Relaxed structures from a DFT study of F on O's site in amorphous In-Zn oxide (In:Zn = 5:1)

They can include metastable forms and reference structures, such as a clean host or a free molecule. Learned potentials proposed many of the starting structures, and made any amorphous part.

A periodic cell (FIn60O101Zn12, charge +1), relaxed in r2SCAN:
174
Lattice="13.3101 0 0 0 13.3101 0 0 0 13.3101" pbc="T T T"
O 1.915 4.71 0.038
O 12.563 5.544 0.016
O 4.425 7.226 0.063
O 11.08 9.205 0.123
O 12.082 12.626 0.128
In 2.614 8.72 0.254
In 12.78 10.474 0.383
O 6.674 0.353 0.48
In 5.642 2.256 0.532
In 9.885 2.46 0.519
O 2.907 12.619 0.513
In 8.134 5.095 0.693
Zn 11.245 6.976 0.733
O 8.034 8.739 0.835
O 0.293 1.905 0.93
O 3.527 2.265 0.91
In 5.781 8.696 0.87
O 9.668 11.93 0.922
In 0.004 3.95 1.112
In 3.581 5.552 1.184
O 7.749 3.134 1.301
O 1.183 9.967 1.413
In 2.036 0.943 1.479
O 4.024 9.538 1.673
In 9.596 10.05 1.723
In 8.042 12.982 1.845
O 11.23 3.49 1.914
O 9.442 6.148 1.879
F 6.674 5.987 2.037
O 2.508 7.273 2.014
O 9.876 1.032 2.128
In 2.968 11.287 2.101
In 11.383 12.81 2.083
O 11.848 10.779 2.359
O 12.011 6.779 2.606
O 7.722 11.072 2.6
O 5.483 1.961 2.711
O 1.241 12.479 2.709
O 0.96 4.72 2.816
In 8.109 7.644 2.795
O 4.287 4.919 3.03
O 6.123 8.504 2.975
In 0.785 6.808 3.104
In 7.53 2.704 3.336
In 10.732 5.057 3.255
O 9.748 8.784 3.291
O 2.05 1.882 3.47
In 0.338 10.437 3.468
O 4.507 11.908 3.475
In 3.88 2.989 3.597
In 3.746 8.33 3.649
O 7.568 0.65 3.707
O 12.153 0.436 3.785
In 10.893 2.126 3.786
O 2.379 10.046 3.899
In 6.3 10.517 3.977
In 5.432 0.323 4.093
O 9.299 3.532 4.133
In 6.026 5.582 4.079
O 13.298 8.517 4.338
In 11.3 8.002 4.404
In 0.83 0.126 4.503
In 0.822 3.43 4.453
O 12.103 3.776 4.557
O 6.37 3.701 4.721
O 7.686 6.747 4.655
O 2.173 6.902 4.746
O 9.7 11.749 5.007
O 10.732 6.057 5.107
O 4.828 6.928 5.061
O 4.733 9.62 5.193
O 13.114 11.561 5.262
O 4.567 1.745 5.404
O 2.697 3.771 5.428
In 3.361 11.19 5.425
O 6.373 12.284 5.418
O 10.117 1.147 5.512
In 8.312 13.271 5.627
O 2.49 13.026 5.652
Zn 6.252 8.041 5.829
In 11.372 12.685 5.792
O 0.551 1.824 5.896
O 7.244 9.727 5.856
In 3.468 5.614 6.089
O 10.084 8.471 6.071
Zn 9.264 2.983 6.17
In 1.478 8.137 6.241
Zn 11.828 4.86 6.313
In 2.65 1.691 6.372
In 9.006 6.556 6.353
In 9.205 10.325 6.427
O 7.73 1.757 6.682
In 5.926 2.842 6.655
O 1.946 10.127 6.716
Zn 13.22 10.461 6.988
O 8.272 4.655 7.109
O 10.917 3.344 7.222
O 5.094 4.678 7.162
O 12.951 8.3 7.195
In 6.246 11.063 7.206
Zn 12.394 1.94 7.403
O 2.842 7.003 7.442
O 7.2 7.299 7.436
O 11.287 10.736 7.5
O 4.33 11.822 7.524
O 8.184 11.996 7.477
O 13.275 5.116 7.569
O 11.932 0.088 7.652
O 10.568 6.475 8.001
In 10.958 8.617 8.054
O 3.162 1.453 8.285
In 6.525 5.539 8.469
O 9.049 9.479 8.494
Zn 7.782 1.346 8.626
O 5.837 1.761 8.648
In 2.539 10.945 8.554
In 9.762 4.575 8.663
In 13.153 6.792 8.771
In 4.582 0.067 8.991
O 0.204 2.187 9.016
O 0.433 10.885 8.987
Zn 13.019 3.97 9.186
In 7.322 8.418 9.244
In 11.958 12.028 9.233
O 3.85 9.574 9.345
O 6.579 10.387 9.257
In 3.484 7.522 9.366
O 1.419 7.9 9.544
O 8.674 2.838 9.611
In 8.563 11.354 9.567
O 8.303 5.634 9.834
O 5.634 7.181 9.784
O 8.534 0.146 9.908
In 1.866 1.413 9.903
O 12.016 8.399 9.941
O 2.774 12.54 9.923
O 11.154 3.779 10.004
Zn 4.995 2.727 10.207
O 5.798 4.468 10.158
O 13.17 5.46 10.497
In 10.251 1.866 10.611
O 10.606 10.931 10.582
In 0.592 9.339 10.676
O 5.526 12.598 10.697
O 11.554 0.22 10.761
O 3.246 2.621 10.87
O 3.168 6.165 10.941
In 4.93 10.544 10.873
O 8.536 8.589 11.031
In 7.606 3.898 11.115
In 10.613 8.829 11.4
Zn 8.595 6.691 11.454
In 7.203 0.203 11.726
O 1.316 0.642 11.747
In 5.108 5.938 11.683
O 6.385 2.228 11.755
In 11.357 4.853 11.775
O 0.247 10.984 11.836
O 8.248 11.555 11.77
In 1.265 6.1 11.881
O 3.077 10.18 11.986
In 2.145 12.045 11.966
O 10.42 6.772 12.161
In 10.232 12.36 12.18
O 5.961 9.559 12.326
O 9.287 0.996 12.384
O 11.538 2.663 12.399
O 7.134 5.824 12.376
Zn 7.831 9.808 12.436
In 12.799 1.036 12.451
O 9.298 4.092 12.492
O 0.954 8.07 12.451
Zn 3.111 3.289 12.608
O 4.81 4.346 13.181

A periodic cell (FIn60O101Zn12, charge +1), relaxed in HSE06:
174
Lattice="13.3101 0 0 0 13.3101 0 0 0 13.3101" pbc="T T T"
O 1.928 4.743 0.043
O 12.53 5.468 0.04
O 10.993 9.469 0.009
O 4.426 7.239 0.071
O 12.062 12.659 0.13
In 2.599 8.742 0.265
In 12.77 10.536 0.382
O 6.684 0.349 0.476
In 5.646 2.23 0.532
In 9.897 2.445 0.525
O 2.872 12.612 0.51
In 8.108 5.061 0.702
O 3.56 2.207 0.816
Zn 11.176 6.767 0.793
O 8.016 8.743 0.833
O 0.353 1.927 0.876
In 5.763 8.719 0.875
O 9.65 11.966 0.946
In 0.025 3.938 1.137
In 3.592 5.575 1.183
O 7.727 3.122 1.321
O 1.161 9.983 1.403
In 2.067 0.957 1.484
O 4.004 9.542 1.685
In 9.566 10.065 1.675
O 11.238 3.465 1.938
O 9.428 6.094 1.891
In 8.025 12.984 1.856
F 6.68 5.988 2.041
O 2.503 7.279 2.041
O 9.868 1.044 2.14
In 2.959 11.299 2.103
In 11.355 12.816 2.084
O 11.861 10.811 2.357
O 12.003 6.724 2.626
O 7.707 11.082 2.608
O 5.459 1.948 2.722
O 1.266 12.509 2.711
O 0.941 4.727 2.839
In 8.105 7.651 2.78
O 4.294 4.916 3.014
O 6.132 8.515 2.963
In 0.781 6.809 3.128
O 9.769 8.764 3.206
In 7.519 2.695 3.346
In 10.731 5.012 3.29
O 2.089 1.923 3.45
In 0.325 10.431 3.461
O 4.512 11.91 3.467
In 3.915 3.011 3.65
In 3.718 8.343 3.649
O 7.555 0.652 3.713
O 12.153 0.432 3.774
In 10.893 2.108 3.8
O 2.357 10.062 3.893
In 6.287 10.522 3.974
In 5.42 0.319 4.101
O 9.295 3.503 4.143
In 6.021 5.595 4.069
O 13.26 8.512 4.304
In 11.274 7.987 4.371
In 0.828 0.115 4.499
In 0.841 3.421 4.453
O 12.118 3.751 4.578
O 7.682 6.755 4.641
O 6.349 3.71 4.703
O 2.159 6.924 4.776
O 9.69 11.743 5.035
O 10.717 6.05 5.106
O 4.82 6.922 5.05
O 4.712 9.618 5.156
O 13.12 11.568 5.254
O 4.58 1.749 5.421
O 2.705 3.785 5.446
In 3.351 11.18 5.417
O 6.371 12.289 5.416
O 10.118 1.123 5.515
O 2.515 13.026 5.606
In 8.307 13.268 5.628
Zn 6.255 8.038 5.816
In 11.369 12.661 5.792
O 0.585 1.809 5.874
O 7.219 9.739 5.863
O 10.075 8.475 6.04
In 3.485 5.619 6.106
Zn 9.274 2.966 6.184
Zn 11.821 4.863 6.326
In 1.494 8.128 6.289
In 2.663 1.669 6.364
In 8.998 6.554 6.351
In 9.188 10.316 6.431
O 7.725 1.757 6.685
In 5.938 2.85 6.656
O 1.96 10.12 6.727
Zn 13.228 10.466 6.992
O 8.276 4.66 7.123
O 10.92 3.342 7.237
O 5.12 4.681 7.168
O 12.967 8.297 7.211
In 6.254 11.084 7.21
Zn 12.41 1.92 7.407
O 7.203 7.294 7.435
O 2.87 7 7.46
O 11.295 10.722 7.487
O 4.339 11.812 7.531
O 8.182 11.994 7.473
O 11.955 0.064 7.635
O 13.252 5.161 7.594
O 10.525 6.49 7.989
In 10.958 8.613 8.025
O 3.139 1.397 8.273
In 6.541 5.545 8.484
O 9.054 9.479 8.478
Zn 7.763 1.358 8.643
O 5.813 1.756 8.642
In 2.547 10.937 8.565
In 9.764 4.576 8.665
In 13.162 6.814 8.804
In 4.579 0.053 8.998
O 0.227 2.221 8.994
O 0.439 10.889 8.993
Zn 13.014 3.993 9.188
In 7.328 8.429 9.226
O 6.588 10.386 9.25
In 11.956 12.025 9.224
In 3.506 7.532 9.375
O 3.848 9.577 9.373
O 8.696 2.825 9.629
O 1.432 7.91 9.554
In 8.558 11.361 9.564
O 5.657 7.185 9.778
O 8.484 0.132 9.915
In 1.867 1.434 9.89
O 8.321 5.607 9.853
O 12.008 8.406 9.934
O 2.798 12.513 9.928
O 11.15 3.801 10.016
Zn 5 2.742 10.21
O 5.823 4.474 10.168
O 13.189 5.475 10.521
O 10.586 10.963 10.532
In 10.256 1.869 10.639
O 11.542 0.222 10.749
In 0.588 9.335 10.685
O 5.527 12.593 10.699
O 3.232 2.652 10.841
O 3.208 6.169 10.925
In 4.921 10.556 10.89
O 8.545 8.568 11.008
In 7.62 3.887 11.119
In 10.607 8.851 11.381
Zn 8.62 6.678 11.464
In 7.206 0.192 11.728
O 1.28 0.612 11.678
In 5.13 5.939 11.694
O 6.397 2.228 11.763
In 11.364 4.846 11.776
O 0.268 10.973 11.839
O 8.259 11.544 11.773
In 1.322 6.1 11.856
O 3.089 10.196 12.013
In 2.148 12.047 11.957
O 10.446 6.791 12.2
In 10.228 12.343 12.182
O 5.948 9.577 12.339
O 9.293 0.986 12.387
In 12.803 1.034 12.44
O 11.527 2.64 12.394
O 7.151 5.813 12.383
O 0.993 8.048 12.436
Zn 7.819 9.785 12.405
O 9.299 4.081 12.517
Zn 3.124 3.312 12.594
O 4.808 4.369 13.183

A periodic cell (FIn60O101Zn12, charge -1), relaxed in r2SCAN:
174
Lattice="13.3101 0 0 0 13.3101 0 0 0 13.3101" pbc="T T T"
O 1.864 4.68 0.011
O 12.52 5.493 0.051
O 12.115 12.695 0.134
In 2.585 8.729 0.193
In 12.787 10.585 0.342
O 6.641 0.288 0.489
O 2.912 12.597 0.504
In 5.619 2.172 0.555
In 9.819 2.557 0.559
O 3.534 2.182 0.789
Zn 11.091 6.68 0.836
O 8.094 8.759 0.786
O 0.3 1.887 0.947
In 5.77 8.651 0.888
O 9.671 12.066 0.95
In 13.293 3.919 1.138
In 7.616 5.146 1.08
In 3.518 5.609 1.173
O 7.698 3.016 1.316
O 1.18 10.011 1.345
In 2.055 0.933 1.488
O 4.014 9.487 1.7
In 9.549 10.156 1.692
O 2.317 7.267 1.848
O 9.421 6.07 1.883
In 8.063 13.105 1.881
O 11.232 3.487 1.983
In 2.988 11.265 2.09
In 11.387 12.872 2.078
O 9.88 1.099 2.173
F 4.981 6.968 2.209
O 11.873 10.838 2.339
O 5.427 1.901 2.733
O 11.965 6.735 2.652
O 7.815 11.214 2.67
O 1.269 12.489 2.704
O 0.901 4.704 2.849
In 8.22 7.667 2.794
O 4.126 4.814 3.004
O 6.415 8.734 2.968
In 0.746 6.798 3.078
O 9.853 8.831 3.207
In 10.686 5.026 3.329
In 7.453 2.77 3.401
In 0.334 10.439 3.432
O 2.054 1.871 3.49
O 4.515 11.903 3.481
In 3.756 8.286 3.609
In 3.906 2.963 3.72
In 6.074 5.611 3.661
O 12.155 0.442 3.812
O 7.561 0.72 3.782
In 10.876 2.124 3.839
O 2.361 10.042 3.866
In 6.366 10.559 3.998
In 5.434 0.305 4.135
O 9.262 3.523 4.211
O 13.302 8.512 4.309
In 11.305 8 4.41
In 0.843 0.12 4.5
In 0.822 3.425 4.482
O 12.091 3.753 4.634
O 6.2 3.777 4.713
O 7.734 6.762 4.652
O 2.236 6.939 4.661
O 4.942 6.843 4.941
O 9.689 11.766 5.043
O 4.732 9.583 5.132
O 10.737 6.056 5.153
O 13.129 11.554 5.247
In 3.371 11.156 5.391
O 4.579 1.707 5.478
O 2.686 3.763 5.494
O 6.386 12.273 5.452
O 10.134 1.143 5.577
Zn 6.334 7.965 5.729
O 2.499 12.999 5.657
In 8.313 13.289 5.672
In 11.387 12.663 5.809
O 0.551 1.807 5.916
O 7.235 9.711 5.903
In 3.602 5.61 6.004
O 10.074 8.479 6.051
Zn 9.274 2.982 6.235
In 1.509 8.116 6.205
In 2.64 1.669 6.394
Zn 11.811 4.865 6.366
In 8.991 6.543 6.365
In 9.197 10.328 6.443
O 7.724 1.783 6.717
In 5.93 2.892 6.669
O 1.969 10.106 6.701
Zn 13.244 10.448 6.966
O 12.955 8.279 7.136
O 8.251 4.649 7.182
In 6.242 11.023 7.243
O 10.9 3.358 7.297
O 5.065 4.668 7.281
Zn 12.389 1.959 7.423
O 2.899 6.989 7.357
O 7.207 7.283 7.453
O 11.306 10.746 7.455
O 4.344 11.821 7.532
O 8.173 11.994 7.504
O 13.263 5.124 7.604
O 11.967 0.099 7.653
O 10.544 6.483 8.007
In 10.972 8.623 8.02
O 3.154 1.426 8.296
In 6.538 5.54 8.524
O 9.074 9.473 8.497
In 2.56 10.935 8.543
Zn 7.76 1.424 8.678
O 5.822 1.778 8.667
In 9.723 4.619 8.746
In 13.17 6.819 8.77
O 0.447 10.908 8.941
In 4.593 0.068 9.004
O 0.205 2.225 9.032
Zn 12.981 3.996 9.231
In 11.979 12.054 9.228
In 3.484 7.508 9.303
In 7.375 8.377 9.267
O 3.885 9.566 9.317
O 6.61 10.355 9.287
O 1.439 7.999 9.413
In 8.571 11.383 9.569
O 8.627 2.903 9.702
O 5.617 7.189 9.786
O 8.542 0.196 9.913
In 1.872 1.446 9.909
O 12.024 8.434 9.907
O 2.783 12.538 9.919
O 8.313 5.723 9.957
O 11.127 3.785 10.051
Zn 5.037 2.739 10.243
O 5.836 4.482 10.229
O 13.12 5.513 10.508
O 10.587 10.998 10.477
In 0.608 9.367 10.645
In 10.196 1.86 10.656
O 5.554 12.589 10.691
O 11.553 0.251 10.776
O 3.098 6.083 10.806
O 3.267 2.643 10.851
In 4.942 10.523 10.874
O 8.529 8.574 11.056
In 7.613 3.971 11.27
In 10.603 8.877 11.352
O 1.31 0.673 11.74
In 5.044 5.97 11.652
Zn 8.585 6.714 11.705
In 7.227 0.206 11.75
O 6.388 2.233 11.799
In 11.285 4.871 11.813
O 0.25 11.042 11.767
O 8.277 11.572 11.761
In 1.262 6.091 11.875
O 3.05 10.191 11.933
In 2.15 12.072 11.948
O 10.468 6.878 12.243
In 10.268 12.316 12.208
O 9.283 1.006 12.43
In 12.791 1.093 12.439
O 0.917 8.079 12.359
O 5.958 9.659 12.408
Zn 7.838 9.833 12.441
O 11.502 2.699 12.45
O 7.058 5.884 12.519
Zn 3.121 3.32 12.59
O 9.25 4.221 12.624
O 4.275 7.334 13.133
O 4.773 4.414 13.2
O 10.914 9.76 13.195

A periodic cell (FIn60O101Zn12, charge -1), relaxed in HSE06:
174
Lattice="13.3101 0 0 0 13.3101 0 0 0 13.3101" pbc="T T T"
O 1.87 4.704 0.011
O 12.491 5.459 0.061
O 12.099 12.701 0.125
In 2.577 8.743 0.207
In 12.774 10.595 0.346
O 6.674 0.291 0.49
O 2.874 12.603 0.503
In 5.638 2.146 0.558
In 9.819 2.567 0.552
O 3.573 2.143 0.731
Zn 11.059 6.646 0.838
O 8.094 8.767 0.786
O 0.358 1.92 0.895
In 5.748 8.686 0.911
O 9.672 12.053 0.948
In 13.305 3.928 1.146
In 7.508 5.175 1.134
In 3.514 5.64 1.181
O 7.689 3.056 1.318
O 1.162 10.023 1.35
In 2.08 0.955 1.491
O 3.986 9.502 1.72
In 9.526 10.149 1.674
O 2.268 7.265 1.826
O 9.381 6.04 1.888
In 8.074 13.096 1.886
O 11.232 3.472 1.984
In 2.972 11.283 2.091
In 11.375 12.871 2.066
O 9.876 1.099 2.156
F 4.895 7.028 2.297
O 11.881 10.861 2.335
O 5.423 1.898 2.736
O 11.947 6.704 2.656
O 7.818 11.223 2.686
O 1.284 12.522 2.705
In 8.217 7.662 2.793
O 0.882 4.718 2.863
O 6.44 8.751 2.949
O 4.126 4.807 2.986
In 0.727 6.809 3.084
O 9.857 8.815 3.167
In 10.676 5.01 3.322
In 7.456 2.769 3.393
In 0.319 10.439 3.431
O 2.082 1.904 3.474
O 4.52 11.913 3.472
In 3.709 8.315 3.636
In 3.929 2.977 3.734
In 6.044 5.628 3.679
O 12.154 0.444 3.788
O 7.559 0.726 3.776
In 10.879 2.117 3.829
O 2.337 10.075 3.87
In 6.358 10.562 3.996
In 5.436 0.306 4.129
O 9.265 3.503 4.199
O 13.26 8.516 4.278
In 11.28 7.986 4.389
In 0.841 0.119 4.494
In 0.839 3.424 4.475
O 12.106 3.736 4.627
O 6.207 3.778 4.697
O 7.728 6.776 4.655
O 2.223 6.99 4.671
O 4.932 6.831 4.987
O 10.718 6.048 5.138
O 4.714 9.593 5.097
O 9.685 11.759 5.075
O 13.127 11.568 5.244
In 3.363 11.16 5.386
O 6.389 12.28 5.442
O 4.59 1.715 5.474
O 2.695 3.777 5.502
O 10.133 1.127 5.555
O 2.514 13.005 5.622
Zn 6.346 7.957 5.738
In 8.312 13.287 5.664
In 11.383 12.656 5.801
O 0.584 1.8 5.89
O 7.212 9.722 5.913
In 3.619 5.6 6.048
O 10.072 8.482 6.038
Zn 9.284 2.97 6.232
In 1.523 8.108 6.254
In 2.656 1.655 6.384
Zn 11.805 4.86 6.354
In 8.987 6.537 6.364
In 9.183 10.318 6.452
O 7.725 1.776 6.717
In 5.948 2.889 6.659
O 1.983 10.102 6.714
Zn 13.247 10.454 6.973
O 12.969 8.282 7.149
O 8.262 4.647 7.185
In 6.254 11.048 7.246
O 10.909 3.354 7.293
O 5.098 4.652 7.293
Zn 12.404 1.94 7.423
O 2.909 6.974 7.385
O 7.217 7.274 7.469
O 11.311 10.73 7.464
O 4.355 11.809 7.54
O 8.173 11.992 7.5
O 11.972 0.078 7.639
O 13.246 5.168 7.603
O 10.512 6.492 7.997
In 10.967 8.616 8.006
O 3.132 1.37 8.284
In 6.554 5.538 8.545
O 9.075 9.476 8.493
In 2.566 10.923 8.556
Zn 7.75 1.422 8.692
O 5.803 1.762 8.664
In 9.729 4.611 8.739
In 13.174 6.834 8.789
In 4.588 0.051 9.014
O 0.239 2.258 8.996
O 0.449 10.916 8.953
Zn 12.985 4.019 9.212
In 11.966 12.047 9.221
In 3.495 7.518 9.323
In 7.37 8.391 9.257
O 6.611 10.356 9.283
O 1.443 8.009 9.414
O 3.876 9.566 9.359
In 8.562 11.38 9.573
O 8.655 2.879 9.705
O 5.633 7.189 9.791
O 8.488 0.166 9.924
In 1.877 1.472 9.898
O 12.008 8.433 9.906
O 2.81 12.5 9.928
O 11.142 3.808 10.041
O 8.319 5.683 9.952
Zn 5.039 2.75 10.242
O 5.852 4.487 10.246
O 13.154 5.523 10.514
O 10.581 11.003 10.476
In 0.586 9.358 10.643
In 10.217 1.893 10.695
O 5.548 12.583 10.702
O 11.533 0.254 10.759
O 3.257 2.664 10.839
O 3.134 6.112 10.823
In 4.933 10.537 10.902
O 8.531 8.55 11.041
In 7.625 3.947 11.271
In 10.594 8.871 11.357
In 7.227 0.194 11.747
O 1.273 0.633 11.666
In 5.071 5.98 11.674
Zn 8.6 6.68 11.687
O 6.392 2.227 11.81
In 11.298 4.863 11.806
O 0.267 11.011 11.786
O 8.282 11.559 11.766
In 1.297 6.095 11.863
In 2.147 12.066 11.944
O 3.076 10.211 11.983
O 10.475 6.867 12.231
In 10.253 12.332 12.195
O 0.957 8.071 12.338
O 9.285 1.005 12.429
In 12.8 1.079 12.436
O 11.514 2.667 12.436
O 5.948 9.673 12.43
Zn 7.826 9.808 12.422
O 9.3 4.159 12.544
O 7.09 5.835 12.527
Zn 3.14 3.344 12.592
O 4.763 4.455 13.212
O 4.307 7.345 13.169
O 10.927 9.741 13.193

A periodic cell (In60O102Zn12), relaxed in r2SCAN:
174
Lattice="13.3101 0 0 0 13.3101 0 0 0 13.3101" pbc="T T T"
O 1.911 4.689 0.03
O 11.034 9.269 0.101
O 12.064 12.648 0.137
In 2.613 8.73 0.207
In 12.754 10.483 0.403
O 6.659 0.334 0.475
In 5.63 2.229 0.529
In 9.84 2.497 0.525
O 2.895 12.597 0.511
Zn 11.168 6.938 0.735
O 3.531 2.209 0.822
In 7.952 5.123 0.76
O 8.012 8.773 0.847
O 0.305 1.898 0.913
In 5.786 8.565 0.896
O 9.652 11.951 0.932
In -0.001 3.938 1.095
In 3.588 5.554 1.151
O 7.698 3.104 1.309
O 1.176 9.969 1.416
In 2.049 0.939 1.48
O 4.016 9.518 1.637
In 9.549 10.069 1.736
O 9.504 6.101 1.801
O 11.245 3.469 1.903
In 8.026 13.011 1.86
O 6.647 6.193 1.978
O 2.506 7.277 1.962
O 9.853 1.05 2.131
In 2.99 11.271 2.103
In 11.353 12.822 2.084
O 11.839 10.796 2.378
O 12.03 6.791 2.567
O 5.431 1.936 2.72
O 7.76 11.117 2.657
O 1.27 12.47 2.722
O 0.908 4.721 2.813
In 8.09 7.585 2.756
O 4.177 4.923 3.018
In 0.798 6.815 3.042
O 6.075 8.606 3.037
In 10.736 5.044 3.221
O 9.723 8.744 3.25
In 7.479 2.72 3.357
O 2.045 1.908 3.458
In 0.349 10.47 3.456
O 4.519 11.89 3.484
In 3.807 8.36 3.633
O 7.542 0.665 3.733
In 3.892 3.01 3.664
O 12.154 0.44 3.776
In 10.878 2.126 3.787
In 5.996 5.651 3.893
O 2.386 10.016 3.947
In 6.327 10.532 4.018
In 5.406 0.321 4.131
O 9.27 3.523 4.13
O 13.292 8.535 4.304
In 11.285 7.999 4.358
In 0.841 0.15 4.496
In 0.795 3.449 4.466
O 12.072 3.764 4.566
O 6.274 3.773 4.67
O 7.657 6.786 4.676
O 2.193 6.914 4.694
O 10.701 6.058 5.044
O 9.707 11.725 5.04
O 4.823 6.921 5.057
O 4.743 9.638 5.279
O 13.144 11.582 5.268
O 4.586 1.773 5.442
O 2.671 3.783 5.441
O 10.108 1.13 5.504
In 3.382 11.213 5.465
O 6.364 12.283 5.45
O 2.547 13.073 5.585
In 8.308 13.241 5.639
Zn 6.284 8.03 5.796
In 11.38 12.68 5.784
O 0.548 1.822 5.901
O 7.283 9.724 5.885
In 1.466 8.265 6.039
In 3.446 5.641 6.079
O 10.142 8.46 6.064
Zn 9.26 2.953 6.163
Zn 11.756 4.922 6.334
In 8.965 6.538 6.312
In 2.653 1.716 6.376
In 9.259 10.293 6.488
In 5.967 2.919 6.642
O 7.719 1.746 6.675
O 1.943 10.165 6.738
Zn 13.234 10.497 7.033
O 8.172 4.602 7.109
O 10.889 3.346 7.224
O 5.026 4.694 7.199
O 13.027 8.24 7.182
In 6.242 11.02 7.229
Zn 12.385 1.956 7.401
O 7.191 7.295 7.436
O 13.303 5.051 7.477
O 2.591 6.905 7.493
O 11.32 10.702 7.509
O 4.329 11.811 7.529
O 8.198 11.967 7.495
O 11.91 0.101 7.646
O 10.48 6.38 7.854
In 11.053 8.467 8.046
O 3.124 1.424 8.286
In 6.514 5.538 8.46
O 9.138 9.412 8.526
Zn 7.758 1.349 8.631
O 5.819 1.758 8.631
In 0.444 6.744 8.564
In 2.538 10.852 8.633
In 9.709 4.56 8.65
In 4.564 0.054 8.976
O 0.161 2.217 9.033
O 0.422 10.938 9.008
Zn 12.981 4.019 9.163
In 7.378 8.393 9.24
In 11.934 12.043 9.226
In 3.548 7.575 9.347
O 4.031 9.593 9.263
O 6.649 10.37 9.277
O 1.566 8.236 9.455
O 8.659 2.845 9.63
In 8.586 11.347 9.574
O 8.299 5.662 9.833
O 5.641 7.173 9.769
O 8.54 0.155 9.904
In 1.829 1.416 9.891
O 2.777 12.516 9.926
O 11.141 3.831 10.007
O 12.003 8.417 9.962
O 5.786 4.454 10.138
Zn 4.984 2.713 10.185
O 13.3 5.562 10.337
In 10.239 1.876 10.618
O 10.588 10.974 10.584
In 0.475 9.35 10.703
O 5.537 12.598 10.679
O 11.545 0.239 10.763
O 3.221 2.638 10.825
O 3.119 6.192 10.876
In 4.976 10.543 10.891
In 7.585 3.917 11.135
O 8.509 8.593 11.068
In 10.583 8.856 11.38
Zn 8.579 6.692 11.494
In 5.064 5.922 11.637
In 7.201 0.209 11.718
O 1.298 0.637 11.73
O 6.372 2.224 11.748
In 11.292 4.869 11.775
O 8.235 11.564 11.779
In 1.229 6.079 11.903
O 3.082 10.178 11.928
O 0.238 11.004 11.872
In 2.142 12.041 11.956
O 10.417 6.793 12.154
In 10.217 12.375 12.195
O 7.09 5.811 12.323
O 9.269 1.012 12.391
In 12.785 1.046 12.446
O 11.506 2.673 12.393
O 0.939 8.067 12.426
O 5.934 9.541 12.378
O 9.247 4.135 12.541
Zn 7.797 9.829 12.463
Zn 3.103 3.276 12.574
O 4.793 4.339 13.147
O 12.583 5.522 13.256
O 4.369 7.222 13.3
